Relaxed structures from a DFT study of Hg on Al's site in AlN (P63mc)

They can include metastable forms and reference structures, such as a clean host or a free molecule. Learned potentials proposed many of the starting structures, and made any amorphous part.

A periodic cell (Al149HgN150, charge +1, net moment 2 μB), relaxed in DD-r2SCAN (23.6% exact exchange):
300
Lattice="15.468 0 0 -7.734 13.3956 0 0 0 14.8518" pbc="T T T"
Al 3.087 1.788 -0.001
Al 6.168 1.799 -0.001
Al 9.222 1.867 0.014
Al 12.4 1.855 0.007
Al -1.537 4.484 0.001
Al 1.545 4.459 -0.001
Al 4.632 4.461 -0.001
Al 7.716 4.487 0.002
Al -0.002 7.131 0
Al 3.095 7.122 -0.001
Al 6.197 7.119 0.002
Al 1.547 9.742 0.023
Al 4.681 9.732 0.014
Al -1.549 9.823 -0.001
Al -6.167 12.503 0.001
Al -3.107 12.508 0
Al -0.071 12.544 0.023
Al 6.259 12.492 0.007
N -0.007 1.783 1.889
N 3.09 1.786 1.889
N 6.185 1.787 1.891
N 9.271 1.8 1.9
N 12.371 1.793 1.893
N -1.545 4.469 1.891
N 1.544 4.463 1.889
N 4.635 4.463 1.89
N 7.726 4.469 1.894
N 10.825 4.468 1.891
N -3.091 7.147 1.89
N 0.002 7.144 1.89
N 3.092 7.143 1.891
N 6.186 7.136 1.894
N 9.28 7.144 1.89
N -4.638 9.825 1.89
N -1.542 9.827 1.891
N 1.551 9.82 1.897
N 4.647 9.809 1.9
N 7.735 9.821 1.891
N -6.183 12.503 1.891
N -3.094 12.505 1.89
N -0.001 12.508 1.897
N 6.191 12.497 1.893
N 3.095 12.504 2.162
Al 1.545 0.893 2.476
Al 4.635 0.896 2.477
Al 7.727 0.904 2.493
Al 13.92 0.893 2.483
Al 10.82 0.97 2.527
Al -0.001 3.571 2.476
Al 3.09 3.571 2.476
Al 6.181 3.575 2.478
Al 9.273 3.593 2.484
Al 12.376 3.589 2.481
Al 1.546 6.246 2.477
Al 4.639 6.246 2.478
Al -1.548 6.254 2.478
Al 7.735 6.253 2.48
Al 10.828 6.257 2.475
Al -3.094 8.931 2.475
Al -0.008 8.92 2.484
Al 3.099 8.92 2.493
Al 6.201 8.914 2.484
Al 9.285 8.929 2.475
Al -4.639 11.609 2.478
Al -1.56 11.609 2.484
Al 1.487 11.576 2.526
Al 4.703 11.565 2.527
Al 7.749 11.604 2.481
N 1.544 0.893 4.365
N 4.638 0.893 4.366
N 7.733 0.894 4.378
N 10.825 0.904 4.398
N 13.917 0.891 4.371
N -0.002 3.571 4.365
N 3.091 3.571 4.366
N 6.185 3.573 4.367
N 9.279 3.576 4.372
N 12.374 3.574 4.369
N -1.547 6.253 4.366
N 1.545 6.25 4.366
N 4.639 6.25 4.367
N 7.735 6.252 4.368
N 10.829 6.253 4.364
N -3.092 8.932 4.364
N 0.002 8.931 4.37
N 3.094 8.93 4.378
N 6.189 8.928 4.372
N 9.282 8.931 4.364
N -4.64 11.61 4.366
N -1.546 11.612 4.37
N 1.539 11.606 4.396
N 4.648 11.603 4.398
N 7.735 11.609 4.369
Al 0.001 1.787 4.952
Al 3.091 1.787 4.951
Al 6.179 1.79 4.955
Al 9.27 1.797 4.972
Al 12.382 1.795 4.97
Al -1.545 4.468 4.952
Al 1.545 4.463 4.951
Al 4.637 4.464 4.952
Al 7.729 4.469 4.954
Al 10.827 4.471 4.954
Al -3.094 7.146 4.951
Al 0 7.141 4.954
Al 3.093 7.136 4.955
Al 6.187 7.139 4.954
Al 9.282 7.146 4.951
Al -4.639 9.823 4.951
Al -1.549 9.823 4.955
Al 1.545 9.812 4.972
Al 4.644 9.81 4.972
Al 7.738 9.821 4.954
Al -6.184 12.504 4.952
Al -3.097 12.505 4.954
Al -0.011 12.508 4.972
Al 3.095 12.504 4.97
Al 6.199 12.506 4.97
N -0.001 1.786 6.841
N 3.091 1.786 6.841
N 6.183 1.788 6.841
N -1.547 4.466 6.841
N 1.545 4.464 6.841
N 4.637 4.464 6.841
N 7.731 4.466 6.841
N 10.827 4.468 6.841
N -3.093 7.146 6.841
N 0 7.144 6.841
N 3.092 7.14 6.841
N 6.186 7.142 6.841
N 9.281 7.145 6.84
N -4.64 9.824 6.841
N -1.547 9.824 6.842
N 7.736 9.823 6.841
N -6.187 12.503 6.841
N -3.095 12.504 6.841
N 9.278 1.789 6.855
N 12.375 1.788 6.854
N 1.546 9.823 6.856
N 4.641 9.821 6.855
N -0.001 12.503 6.856
N 3.094 12.503 6.857
N 6.189 12.503 6.854
Al 1.546 0.893 7.426
Al 4.636 0.894 7.426
Al 7.726 0.899 7.427
Al 10.827 0.897 7.435
Al 13.925 0.896 7.43
Al -0.001 3.572 7.426
Al 3.091 3.571 7.426
Al 6.184 3.574 7.426
Al 9.279 3.582 7.426
Al 12.374 3.58 7.428
Al 1.545 6.248 7.426
Al 4.64 6.248 7.426
Al -1.548 6.252 7.425
Al 7.735 6.252 7.425
Al 10.828 6.254 7.426
Al -3.095 8.93 7.426
Al -0.006 8.927 7.428
Al 3.094 8.921 7.427
Al 6.194 8.925 7.426
Al 9.283 8.93 7.426
Al -4.641 11.609 7.425
Al -1.553 11.607 7.428
Al 1.546 11.61 7.437
Al 4.643 11.608 7.435
Al 7.74 11.606 7.428
N 1.545 0.893 9.316
N 4.637 0.894 9.316
N 7.725 0.898 9.311
N 10.826 0.896 9.33
N 13.923 0.895 9.316
N -0.002 3.571 9.316
N 3.091 3.571 9.316
N 6.184 3.573 9.315
N 9.279 3.581 9.312
N 12.373 3.579 9.315
N 1.545 6.249 9.316
N 4.64 6.249 9.315
N -1.548 6.253 9.315
N 7.735 6.252 9.313
N 10.828 6.254 9.316
N -3.093 8.931 9.317
N -0.004 8.928 9.315
N 3.093 8.921 9.311
N 6.194 8.925 9.312
N 9.283 8.93 9.316
N -4.64 11.609 9.315
N -1.552 11.608 9.315
N 1.549 11.611 9.336
N 4.641 11.607 9.33
N 7.739 11.606 9.315
Al 0.002 1.788 9.902
Al 3.09 1.786 9.9
Al 6.179 1.791 9.899
Al 9.267 1.799 9.883
Al 12.382 1.796 9.89
Al -1.546 4.469 9.898
Al 1.545 4.463 9.9
Al 4.637 4.464 9.899
Al 7.729 4.469 9.897
Al 10.826 4.47 9.9
Al -3.094 7.146 9.899
Al -0.001 7.141 9.898
Al 3.093 7.136 9.899
Al 6.188 7.139 9.897
Al 9.281 7.145 9.899
Al -4.64 9.823 9.899
Al -1.549 9.823 9.899
Al 1.547 9.809 9.883
Al 4.644 9.806 9.883
Al 7.737 9.82 9.9
Al -6.184 12.503 9.898
Al -3.098 12.504 9.898
Al -0.013 12.511 9.883
Al 3.1 12.507 9.9
Al 6.199 12.505 9.89
N -0.002 1.785 11.795
N 3.089 1.786 11.791
N 6.178 1.79 11.791
N 9.256 1.805 11.766
N 12.384 1.8 11.778
N -1.544 4.47 11.788
N 1.544 4.462 11.791
N 4.635 4.463 11.79
N 7.725 4.47 11.785
N 10.825 4.468 11.792
N -3.093 7.147 11.791
N 0.001 7.142 11.789
N 3.092 7.135 11.791
N 6.186 7.135 11.785
N 9.28 7.145 11.79
N -4.638 9.824 11.791
N -1.543 9.826 11.793
N 1.55 9.807 11.773
N 4.644 9.793 11.766
N 7.735 9.82 11.792
N -6.182 12.503 11.788
N -3.096 12.505 11.789
N -0.013 12.514 11.773
N 3.104 12.509 11.829
N 6.203 12.505 11.778
Al 10.813 0.951 12.317
Al 1.523 11.596 12.28
Al 4.683 11.569 12.317
Al 1.546 0.892 12.374
Al 4.634 0.895 12.373
Al 7.724 0.904 12.364
Al 13.92 0.893 12.368
Al -0.002 3.573 12.374
Al 3.09 3.571 12.373
Al 6.182 3.577 12.372
Al 9.269 3.589 12.372
Al 12.377 3.588 12.37
Al 1.545 6.245 12.373
Al 4.641 6.245 12.372
Al -1.547 6.254 12.372
Al 7.734 6.252 12.372
Al 10.827 6.257 12.375
Al -3.093 8.931 12.374
Al -0.002 8.923 12.366
Al 3.098 8.917 12.364
Al 6.196 8.913 12.372
Al 9.285 8.929 12.375
Al -4.639 11.609 12.372
Al -1.555 11.612 12.366
Al 7.748 11.605 12.37
N 10.785 1.182 14.194
N 4.869 11.429 14.194
N 1.323 11.481 14.18
N 1.542 0.891 14.267
N 4.634 0.895 14.267
N 7.725 0.908 14.266
N 13.903 0.883 14.27
N -0.004 3.57 14.267
N 3.089 3.57 14.266
N 6.18 3.577 14.267
N 9.254 3.624 14.264
N 12.387 3.615 14.263
N 1.545 6.246 14.267
N 4.641 6.243 14.267
N -1.545 6.26 14.264
N 7.737 6.254 14.263
N 10.83 6.262 14.266
N -3.089 8.934 14.266
N -0.006 8.917 14.263
N 3.101 8.916 14.266
N 6.218 8.882 14.264
N 9.291 8.928 14.266
N -4.633 11.608 14.264
N -1.562 11.612 14.263
N 7.776 11.6 14.263
Al -0.001 1.786 14.849
Al 10.821 4.483 14.848
Al -3.093 7.149 14.85
Al 9.282 7.146 14.849
Al -4.636 9.823 14.85
Al 7.745 9.81 14.848
Hg 3.232 12.583 14.76

A periodic cell (Al149HgN150, net moment 1 μB), relaxed in DD-r2SCAN (23.6% exact exchange):
300
Lattice="15.468 0 0 -7.734 13.3956 0 0 0 14.8518" pbc="T T T"
Al 3.092 1.79 0
Al 9.253 1.837 0
Al 12.399 1.837 0
Al -1.536 4.48 0.002
Al 1.549 4.463 0
Al 4.635 4.463 0
Al 7.72 4.48 0.002
Al -0.008 7.127 0.002
Al 6.192 7.127 0.002
Al 1.514 9.776 0
Al 4.67 9.776 0
Al -6.17 12.506 0.002
Al -3.114 12.506 0.002
Al -0.058 12.5 0
Al 6.243 12.5 0
N -0.001 1.787 1.892
N 3.092 1.789 1.892
N 6.185 1.787 1.892
N 9.274 1.795 1.897
N 12.379 1.795 1.896
N -1.542 4.469 1.895
N 1.547 4.464 1.892
N 4.637 4.464 1.892
N 7.726 4.469 1.895
N 10.826 4.466 1.891
N -3.094 7.144 1.891
N -0.001 7.138 1.895
N 3.092 7.144 1.892
N 6.186 7.138 1.895
N 9.278 7.144 1.891
N -4.642 9.825 1.891
N -1.549 9.823 1.891
N 1.54 9.814 1.897
N 4.644 9.814 1.897
N 7.733 9.823 1.891
N -6.182 12.506 1.895
N -3.101 12.506 1.895
N -0.012 12.503 1.897
N 6.197 12.503 1.897
N 3.092 12.503 2.193
Al 1.547 0.895 2.476
Al 4.637 0.895 2.476
Al 7.73 0.895 2.48
Al 13.923 0.895 2.48
Al 10.826 0.966 2.515
Al 0.001 3.573 2.476
Al 3.092 3.572 2.476
Al 6.183 3.573 2.476
Al 9.274 3.585 2.477
Al 12.378 3.585 2.477
Al 1.546 6.249 2.476
Al 4.638 6.249 2.476
Al -1.549 6.252 2.479
Al 7.733 6.252 2.479
Al 10.826 6.253 2.473
Al -3.097 8.93 2.473
Al -0.01 8.919 2.477
Al 3.092 8.927 2.48
Al 6.194 8.919 2.477
Al 9.281 8.93 2.473
Al -4.642 11.609 2.479
Al -1.562 11.608 2.477
Al 1.482 11.573 2.515
Al 4.702 11.573 2.515
Al 7.747 11.608 2.477
N 1.546 0.894 4.367
N 4.638 0.894 4.367
N 7.732 0.893 4.372
N 10.826 0.907 4.394
N 13.92 0.893 4.372
N -0.001 3.573 4.367
N 3.092 3.572 4.367
N 6.185 3.573 4.367
N 9.278 3.575 4.368
N 12.374 3.575 4.368
N -1.549 6.252 4.368
N 1.545 6.251 4.367
N 4.639 6.251 4.367
N 7.734 6.252 4.368
N 10.826 6.252 4.365
N -3.096 8.93 4.365
N -0.003 8.928 4.368
N 3.092 8.93 4.372
N 6.188 8.928 4.368
N 9.28 8.93 4.365
N -4.642 11.609 4.368
N -1.551 11.609 4.368
N 1.533 11.603 4.394
N 4.651 11.603 4.394
N 7.736 11.609 4.368
Al 0.002 1.788 4.951
Al 3.092 1.787 4.951
Al 6.182 1.788 4.951
Al 9.271 1.794 4.965
Al 12.381 1.794 4.965
Al -1.546 4.468 4.952
Al 1.546 4.465 4.951
Al 4.638 4.465 4.951
Al 7.73 4.468 4.952
Al 10.826 4.469 4.951
Al -3.096 7.145 4.951
Al -0.002 7.142 4.952
Al 3.092 7.141 4.951
Al 6.186 7.142 4.952
Al 9.28 7.145 4.951
Al -4.642 9.823 4.951
Al -1.551 9.822 4.951
Al 1.543 9.812 4.965
Al 4.642 9.812 4.965
Al 7.735 9.822 4.951
Al -6.186 12.504 4.952
Al -3.098 12.504 4.952
Al -0.013 12.506 4.965
Al 3.092 12.503 4.957
Al 6.197 12.506 4.965
N 0.001 1.788 6.839
N 3.092 1.787 6.841
N 6.183 1.788 6.839
N 9.278 1.789 6.85
N 12.375 1.789 6.85
N -1.547 4.466 6.84
N 1.546 4.465 6.841
N 4.638 4.465 6.841
N 7.731 4.466 6.84
N 10.826 4.467 6.84
N -3.095 7.145 6.841
N -0.001 7.143 6.84
N 3.092 7.142 6.839
N 6.186 7.143 6.84
N 9.28 7.145 6.841
N -4.642 9.823 6.841
N -1.55 9.823 6.84
N 1.544 9.821 6.85
N 4.64 9.821 6.85
N 7.734 9.823 6.84
N -6.187 12.504 6.84
N -3.096 12.504 6.84
N -0.004 12.503 6.85
N 3.092 12.503 6.845
N 6.189 12.503 6.85
Al 1.546 0.894 7.426
Al 4.638 0.894 7.426
Al 7.728 0.896 7.427
Al 10.826 0.893 7.431
Al 13.925 0.896 7.427
Al 0 3.573 7.426
Al 3.092 3.572 7.426
Al 6.185 3.573 7.426
Al 9.279 3.578 7.427
Al 12.373 3.578 7.427
Al -1.549 6.252 7.425
Al 1.545 6.25 7.426
Al 4.639 6.25 7.426
Al 7.733 6.252 7.425
Al 10.826 6.253 7.427
Al -3.096 8.93 7.427
Al -0.006 8.928 7.427
Al 3.092 8.925 7.427
Al 6.19 8.928 7.427
Al 9.28 8.93 7.427
Al -4.642 11.609 7.425
Al -1.553 11.607 7.427
Al 1.545 11.61 7.431
Al 4.639 11.61 7.431
Al 7.737 11.607 7.427
N 1.546 0.894 9.315
N 4.638 0.894 9.315
N 7.727 0.896 9.31
N 10.826 0.893 9.323
N 13.925 0.896 9.31
N -0.001 3.573 9.315
N 3.092 3.572 9.316
N 6.185 3.573 9.315
N 9.279 3.578 9.312
N 12.373 3.578 9.312
N -1.549 6.252 9.314
N 1.545 6.25 9.315
N 4.639 6.25 9.315
N 7.733 6.252 9.314
N 10.826 6.252 9.317
N -3.096 8.93 9.317
N -0.006 8.928 9.312
N 3.092 8.924 9.31
N 6.191 8.928 9.312
N 9.28 8.93 9.317
N -4.642 11.609 9.314
N -1.553 11.607 9.312
N 1.546 11.61 9.323
N 4.638 11.61 9.323
N 7.738 11.607 9.312
Al 0.001 1.788 9.902
Al 3.092 1.787 9.901
Al 6.183 1.788 9.902
Al 9.272 1.792 9.89
Al 12.38 1.792 9.89
Al -1.547 4.467 9.9
Al 1.546 4.465 9.901
Al 4.639 4.465 9.901
Al 7.731 4.467 9.9
Al 10.826 4.467 9.903
Al -3.095 7.145 9.902
Al -0.002 7.143 9.9
Al 3.092 7.141 9.902
Al 6.187 7.143 9.9
Al 9.279 7.145 9.902
Al -4.642 9.824 9.902
Al -1.549 9.823 9.903
Al 1.544 9.814 9.89
Al 4.64 9.814 9.89
Al 7.734 9.823 9.903
Al -6.186 12.503 9.9
Al -3.097 12.503 9.9
Al -0.01 12.506 9.89
Al 3.092 12.503 9.914
Al 6.194 12.506 9.89
N 0.003 1.789 11.792
N 3.092 1.788 11.791
N 6.181 1.789 11.792
N 9.262 1.799 11.771
N 12.39 1.799 11.771
N -1.543 4.469 11.787
N 1.547 4.465 11.791
N 4.638 4.465 11.791
N 7.728 4.469 11.787
N 10.826 4.466 11.794
N -3.095 7.144 11.792
N -0.002 7.139 11.787
N 3.092 7.139 11.792
N 6.186 7.139 11.787
N 9.279 7.144 11.792
N -4.642 9.824 11.792
N -1.548 9.824 11.794
N 1.543 9.803 11.771
N 4.641 9.803 11.771
N 7.733 9.824 11.794
N -6.183 12.505 11.787
N -3.1 12.505 11.787
N -0.02 12.511 11.771
N 3.092 12.503 11.825
N 6.205 12.511 11.771
Al 10.826 0.939 12.347
Al 1.506 11.587 12.347
Al 4.679 11.587 12.347
Al 1.548 0.894 12.375
Al 4.637 0.894 12.375
Al 7.73 0.895 12.37
Al 13.923 0.895 12.37
Al 0 3.574 12.375
Al 3.092 3.572 12.375
Al 6.184 3.574 12.375
Al 9.273 3.58 12.378
Al 12.379 3.58 12.378
Al 1.545 6.25 12.375
Al 4.64 6.249 12.375
Al -1.548 6.251 12.375
Al 7.732 6.251 12.375
Al 10.826 6.253 12.378
Al -3.096 8.93 12.378
Al -0.004 8.922 12.378
Al 3.092 8.927 12.37
Al 6.189 8.922 12.378
Al 9.28 8.93 12.378
Al -4.642 11.61 12.375
Al -1.557 11.612 12.378
Al 7.742 11.612 12.378
N 10.826 1.177 14.196
N 1.3 11.468 14.196
N 4.885 11.468 14.196
N 1.55 0.896 14.268
N 4.635 0.896 14.268
N 7.728 0.896 14.267
N 13.924 0.896 14.267
N 0.003 3.575 14.268
N 3.092 3.572 14.266
N 6.181 3.575 14.268
N 9.255 3.615 14.267
N 12.397 3.615 14.267
N 1.546 6.246 14.268
N 4.639 6.246 14.268
N -1.549 6.252 14.266
N 7.734 6.252 14.266
N 10.826 6.257 14.268
N -3.1 8.928 14.268
N -0.026 8.889 14.267
N 3.092 8.926 14.267
N 6.211 8.888 14.267
N 9.284 8.928 14.268
N -4.642 11.609 14.266
N -1.597 11.609 14.267
N 7.782 11.609 14.267
Al 0.004 1.789 14.849
Al 6.18 1.789 14.849
Al 10.826 4.471 14.846
Al -3.095 7.144 14.849
Al 3.092 7.138 14.849
Al 9.279 7.144 14.849
Al -4.642 9.824 14.849
Al -1.553 9.821 14.846
Al 7.738 9.821 14.846
Hg 3.093 12.503 14.771

A periodic cell (Al149HgN150, charge -1), relaxed in DD-r2SCAN (23.6% exact exchange):
300
Lattice="15.468 0 0 -7.734 13.3956 0 0 0 14.8518" pbc="T T T"
Al 3.092 1.789 0.001
Al -1.539 4.476 0.003
Al 1.548 4.464 0.001
Al 4.636 4.464 0.001
Al 7.723 4.476 0.003
Al -3.094 7.144 -0.001
Al -0.006 7.131 0.003
Al 6.19 7.131 0.003
Al 9.279 7.144 -0.001
Al -4.642 9.825 -0.001
Al -6.175 12.506 0.003
Al -3.109 12.506 0.003
Hg 3.092 12.503 0.06
N -0.002 1.786 1.893
N 3.092 1.788 1.893
N 6.187 1.786 1.893
N 9.28 1.792 1.898
N 12.372 1.792 1.898
N -1.543 4.468 1.896
N 1.547 4.464 1.893
N 4.637 4.464 1.893
N 7.728 4.468 1.896
N 10.826 4.467 1.891
N -3.094 7.144 1.892
N -0.001 7.139 1.896
N 3.092 7.146 1.893
N 6.186 7.139 1.896
N 9.279 7.144 1.892
N -4.642 9.824 1.892
N -1.549 9.823 1.891
N 1.54 9.822 1.898
N 4.644 9.822 1.898
N 7.734 9.823 1.891
N -6.184 12.506 1.896
N -3.1 12.506 1.896
N -0.006 12.499 1.898
N 6.19 12.499 1.898
N 3.092 12.503 2.264
Al 1.545 0.894 2.475
Al 4.64 0.894 2.475
Al 7.739 0.889 2.476
Al 10.826 0.918 2.535
Al 13.913 0.889 2.476
Al -0.001 3.571 2.475
Al 3.092 3.572 2.476
Al 6.185 3.571 2.475
Al 9.277 3.575 2.475
Al 12.375 3.575 2.475
Al -1.548 6.252 2.478
Al 1.547 6.252 2.475
Al 4.638 6.252 2.475
Al 7.733 6.252 2.478
Al 10.826 6.251 2.473
Al -3.095 8.931 2.473
Al -0.003 8.928 2.475
Al 3.092 8.939 2.476
Al 6.187 8.928 2.475
Al 9.279 8.931 2.473
Al -4.642 11.61 2.478
Al -1.551 11.61 2.475
Al 1.524 11.597 2.535
Al 4.661 11.597 2.535
Al 7.736 11.61 2.475
N 1.547 0.894 4.367
N 4.637 0.894 4.367
N 7.732 0.894 4.373
N 10.826 0.937 4.423
N 13.921 0.894 4.373
N 0 3.573 4.367
N 3.092 3.572 4.368
N 6.184 3.573 4.367
N 9.275 3.581 4.369
N 12.377 3.581 4.369
N 1.545 6.25 4.367
N 4.639 6.249 4.367
N -1.55 6.252 4.368
N 7.734 6.252 4.368
N 10.826 6.254 4.365
N -3.097 8.93 4.365
N -0.007 8.923 4.369
N 3.092 8.93 4.373
N 6.191 8.923 4.369
N 9.281 8.93 4.365
N -4.642 11.608 4.368
N -1.558 11.609 4.369
N 1.507 11.588 4.423
N 4.677 11.588 4.423
N 7.742 11.609 4.369
Al 0 1.787 4.949
Al 6.185 1.787 4.949
Al 10.826 4.467 4.949
Al 3.092 7.143 4.949
Al -1.55 9.823 4.949
Al 7.734 9.823 4.949
Al 3.092 12.503 4.897
Al 3.092 1.787 4.951
Al 9.272 1.799 4.967
Al 12.38 1.799 4.967
Al -1.546 4.468 4.95
Al 1.546 4.465 4.951
Al 4.639 4.465 4.951
Al 7.731 4.468 4.95
Al -3.096 7.145 4.95
Al -0.003 7.141 4.95
Al 6.187 7.141 4.95
Al 9.28 7.145 4.95
Al -4.642 9.823 4.95
Al 1.538 9.811 4.967
Al 4.646 9.811 4.967
Al -6.185 12.503 4.95
Al -3.098 12.503 4.95
Al -0.016 12.503 4.967
Al 6.2 12.503 4.967
N 0.004 1.79 6.838
N 3.092 1.787 6.841
N 6.18 1.79 6.838
N -1.545 4.468 6.841
N 1.546 4.465 6.841
N 4.638 4.465 6.841
N 7.73 4.468 6.841
N 10.826 4.469 6.839
N -3.096 7.145 6.842
N -0.002 7.141 6.841
N 3.092 7.138 6.838
N 6.186 7.141 6.841
N 9.28 7.145 6.842
N -4.642 9.823 6.842
N -1.551 9.822 6.839
N 7.735 9.822 6.839
N -6.185 12.504 6.841
N -3.098 12.504 6.841
N 3.092 12.503 6.819
N 9.27 1.794 6.852
N 12.382 1.794 6.852
N 1.543 9.812 6.852
N 4.641 9.812 6.852
N -0.013 12.507 6.852
N 6.197 12.507 6.852
Al 1.546 0.894 7.426
Al 4.638 0.894 7.426
Al 7.726 0.897 7.425
Al 10.826 0.889 7.408
Al 13.926 0.897 7.425
Al -0.001 3.573 7.426
Al 3.092 3.572 7.427
Al 6.185 3.573 7.426
Al 9.279 3.578 7.427
Al 12.374 3.578 7.427
Al -1.548 6.252 7.426
Al 1.545 6.25 7.426
Al 4.639 6.25 7.426
Al 7.733 6.252 7.426
Al 10.826 6.252 7.428
Al -3.095 8.93 7.427
Al -0.006 8.927 7.427
Al 3.092 8.923 7.425
Al 6.19 8.927 7.427
Al 9.28 8.93 7.427
Al -4.642 11.61 7.426
Al -1.553 11.608 7.427
Al 1.549 11.612 7.408
Al 4.635 11.612 7.408
Al 7.738 11.608 7.427
N 1.547 0.894 9.315
N 4.638 0.894 9.315
N 7.724 0.898 9.305
N 10.826 0.895 9.302
N 13.928 0.898 9.305
N 0 3.573 9.315
N 3.092 3.572 9.317
N 6.185 3.573 9.315
N 9.279 3.581 9.311
N 12.373 3.581 9.311
N -1.549 6.252 9.316
N 1.545 6.25 9.315
N 4.639 6.25 9.315
N 7.733 6.252 9.316
N 10.826 6.253 9.318
N -3.096 8.93 9.318
N -0.009 8.926 9.311
N 3.092 8.921 9.305
N 6.193 8.926 9.311
N 9.281 8.93 9.318
N -4.642 11.609 9.316
N -1.556 11.605 9.311
N 1.544 11.609 9.302
N 4.64 11.609 9.302
N 7.74 11.605 9.311
Al -0.001 1.787 9.903
Al 3.092 1.786 9.902
Al 6.185 1.787 9.903
Al 9.275 1.789 9.882
Al 12.377 1.789 9.882
Al -1.548 4.466 9.902
Al 1.545 4.466 9.902
Al 4.639 4.466 9.902
Al 7.733 4.466 9.902
Al 10.826 4.465 9.905
Al -3.095 7.144 9.904
Al -0.002 7.144 9.902
Al 3.092 7.144 9.903
Al 6.186 7.144 9.902
Al 9.279 7.144 9.904
Al -4.642 9.824 9.904
Al -1.548 9.824 9.904
Al 1.546 9.819 9.882
Al 4.639 9.819 9.882
Al 7.732 9.824 9.904
Al -6.188 12.502 9.902
Al -3.096 12.503 9.902
Al -0.006 12.505 9.882
Al 3.092 12.503 9.894
Al 6.19 12.505 9.882
N 0.004 1.789 11.792
N 3.092 1.787 11.792
N 6.181 1.789 11.792
N 9.262 1.797 11.758
N 12.391 1.797 11.758
N -1.544 4.468 11.789
N 1.546 4.465 11.792
N 4.638 4.465 11.792
N 7.729 4.468 11.789
N 10.826 4.465 11.794
N -3.095 7.144 11.793
N -0.002 7.14 11.789
N 3.092 7.139 11.792
N 6.186 7.14 11.789
N 9.279 7.145 11.793
N -4.642 9.824 11.793
N -1.548 9.824 11.794
N 1.545 9.803 11.758
N 4.639 9.803 11.758
N 7.732 9.824 11.794
N -6.184 12.505 11.789
N -3.099 12.505 11.789
N -0.019 12.513 11.758
N 3.092 12.503 11.782
N 6.204 12.513 11.758
Al 10.826 0.92 12.347
Al 1.522 11.596 12.347
Al 4.662 11.596 12.347
Al 1.546 0.893 12.377
Al 4.639 0.893 12.377
Al 7.736 0.891 12.367
Al 13.917 0.891 12.367
Al -0.002 3.573 12.377
Al 3.092 3.572 12.376
Al 6.186 3.573 12.377
Al 9.276 3.569 12.379
Al 12.377 3.569 12.379
Al 10.826 6.25 12.38
Al -1.547 6.251 12.378
Al 1.545 6.252 12.377
Al 4.639 6.252 12.377
Al 7.732 6.251 12.378
Al -3.094 8.931 12.38
Al 0.003 8.929 12.379
Al 3.092 8.934 12.367
Al 6.181 8.929 12.379
Al 9.278 8.931 12.38
Al -4.642 11.611 12.378
Al -1.547 11.614 12.379
Al 7.732 11.614 12.379
N 10.826 1.17 14.164
N 1.306 11.472 14.164
N 4.878 11.472 14.164
N 1.55 0.897 14.27
N 4.635 0.897 14.27
N 7.729 0.895 14.264
N 13.923 0.895 14.264
N 0.004 3.574 14.27
N 3.092 3.572 14.268
N 6.181 3.574 14.27
N 9.255 3.612 14.268
N 12.397 3.612 14.268
N 1.547 6.246 14.27
N 4.638 6.246 14.27
N -1.548 6.251 14.268
N 7.733 6.252 14.268
N 10.826 6.256 14.269
N -3.099 8.928 14.269
N -0.023 8.89 14.268
N 3.092 8.927 14.264
N 6.208 8.89 14.268
N 9.283 8.928 14.269
N -4.642 11.61 14.268
N -1.594 11.611 14.268
N 7.779 11.611 14.268
Al -0.003 1.785 14.85
Al 6.187 1.785 14.85
Al 9.272 1.82 14.848
Al 12.38 1.82 14.848
Al 10.826 4.465 14.845
Al 3.092 7.146 14.85
Al -1.548 9.824 14.845
Al 1.52 9.8 14.848
Al 4.665 9.8 14.848
Al 7.732 9.824 14.846
Al -0.035 12.492 14.848
Al 6.219 12.492 14.848
